Relaxed structures: R-3c LaAlO3(01-12) on I41/a CaZnF4(001)

1 cell of LaAlO3(01-12) on 1 of CaZnF4(001), with [2-1-10] along [100]; the film is strained by −1.9% and −2.1% in the plane and +1.7% along its normal. The learned potential PET-MAD placed the film on the substrate, for up to three pairs of terminations. DFT then relaxed up to 6 Å on each side of the interface, with the rest of the substrate held and the rest of the film rigid, and the same atoms of each slab alone.

The interface (10 Al, 7 Ca, 28 F, 10 La, 30 O and 7 Zn atoms), relaxed in r2SCAN+rVV10:
92
Lattice="5.2394 0 0 0 5.2394 0 0 0 53.76" pbc="T T F"
F 1.107 1.304 7.399
F 4.13 3.938 7.4
Zn 5.238 0.001 8.206
Ca 2.618 2.621 8.408
F 3.884 0.942 9.249
F 1.35 4.298 9.251
F 1.386 1.712 10.16
F 3.85 3.537 10.158
Ca 2.618 0.003 11.063
Zn 5.237 2.623 11.119
F 4.291 1.244 12.07
F 0.95 3.996 12.069
F 1.665 1.271 12.835
F 3.575 3.968 12.835
Ca 0 0 13.834
Zn 2.62 2.62 13.834
F 3.968 1.665 14.832
F 1.271 3.575 14.832
F 1.271 0.955 15.566
F 3.968 4.285 15.566
Zn 2.62 0 16.564
Ca 0 2.62 16.564
F 3.575 1.348 17.562
F 1.665 3.891 17.562
F 0.955 1.348 18.296
F 4.285 3.891 18.296
Zn 0 0 19.294
Ca 2.62 2.62 19.294
F 3.891 0.955 20.293
F 1.348 4.285 20.293
F 1.417 1.675 21.051
F 3.849 3.572 21.108
Zn 0.045 2.645 21.973
Ca 2.628 0.021 22.091
F 4.476 1.118 22.793
F 0.897 4.013 23.009
F 1.931 1.348 23.964
F 3.346 4.202 24.09
Ca 0.05 0.108 24.615
F 4.821 2.282 25.082
Zn 2.796 2.642 25.188
F 0.075 5.165 26.8
O 2.492 2.621 26.989
La 0.048 2.604 27.466
O 3.98 1.307 29.013
Al 2.646 2.614 29.01
O 4.002 3.887 29.024
O 1.274 1.326 29.129
O 1.294 3.912 29.135
Al 0.001 5.225 29.181
La 2.622 5.227 30.914
La 0.015 2.606 31.047
O 2.717 2.621 30.973
O 5.163 5.226 31.02
O 1.406 1.223 32.823
Al 2.631 2.612 32.91
O 1.249 3.847 32.856
Al 0.018 5.236 32.928
O 4.018 1.38 32.98
O 3.872 3.996 33.007
O 0.12 0.021 34.832
La 2.643 0 34.833
La 0.007 2.622 34.833
O 2.53 2.6 34.834
O 3.872 1.242 36.686
O 4.021 3.861 36.659
Al 0.015 0.006 36.754
O 1.252 1.387 36.849
Al 2.635 2.626 36.754
O 1.398 4.01 36.822
La 2.627 0.012 38.675
La 0.024 2.63 38.675
O 2.739 2.651 38.674
O 5.15 5.23 38.676
O 1.401 1.251 40.501
O 1.252 3.872 40.528
Al 0.015 0.016 40.596
Al 2.635 2.636 40.596
O 4.018 1.4 40.663
O 3.872 4.016 40.691
O 0.142 0.03 42.456
La 0.011 2.648 42.482
La 2.659 0.027 42.586
O 2.519 2.623 42.557
Al 0.042 0.025 44.24
O 4.017 3.929 44.337
O 3.98 1.313 44.359
O 1.219 1.365 44.562
Al 2.586 2.642 44.585
O 1.262 3.963 44.554
La 5.06 2.645 46.125
O 2.941 2.652 46.405

The strained slab of R-3c LaAlO3(01-12) alone (10 Al, 10 La and 30 O atoms), relaxed in r2SCAN+rVV10:
50
Lattice="5.2394 0 0 0 5.2394 0 0 0 33.6" pbc="T T F"
O 2.311 2.612 7.133
La 0.162 2.617 7.424
Al 2.67 2.625 8.946
O 4.023 1.312 8.978
O 4.046 3.912 8.959
O 1.27 1.322 9.215
O 1.29 3.949 9.191
Al 5.236 0 9.3
La 2.615 0.001 10.953
O 2.763 2.646 10.979
La 0.021 2.619 11.06
O 5.119 5.23 11.085
O 1.407 1.24 12.84
Al 2.639 2.629 12.937
O 1.254 3.862 12.88
Al 0.013 0.01 12.972
O 4.018 1.395 13.021
O 3.872 4.011 13.049
O 0.119 0.036 14.874
La 2.643 0.015 14.874
La 0.007 2.637 14.875
O 2.53 2.615 14.875
O 3.871 1.257 16.727
O 4.02 3.875 16.7
Al 0.015 0.021 16.795
Al 2.635 2.64 16.795
O 1.252 1.401 16.89
O 1.398 4.025 16.863
La 2.626 0.027 18.716
O 5.149 0.005 18.717
La 0.023 2.645 18.716
O 2.739 2.666 18.715
O 1.4 1.266 20.542
Al 0.015 0.031 20.637
Al 2.634 2.65 20.637
O 1.252 3.887 20.569
O 4.018 1.415 20.705
O 3.872 4.031 20.732
O 0.141 0.045 22.497
La 0.011 2.663 22.523
La 2.659 0.041 22.627
O 2.518 2.637 22.598
Al 0.041 0.04 24.282
O 3.979 1.327 24.4
O 4.017 3.944 24.378
O 1.219 1.38 24.603
Al 2.585 2.656 24.626
O 1.261 3.978 24.595
La 5.06 2.66 26.166
O 2.94 2.667 26.446
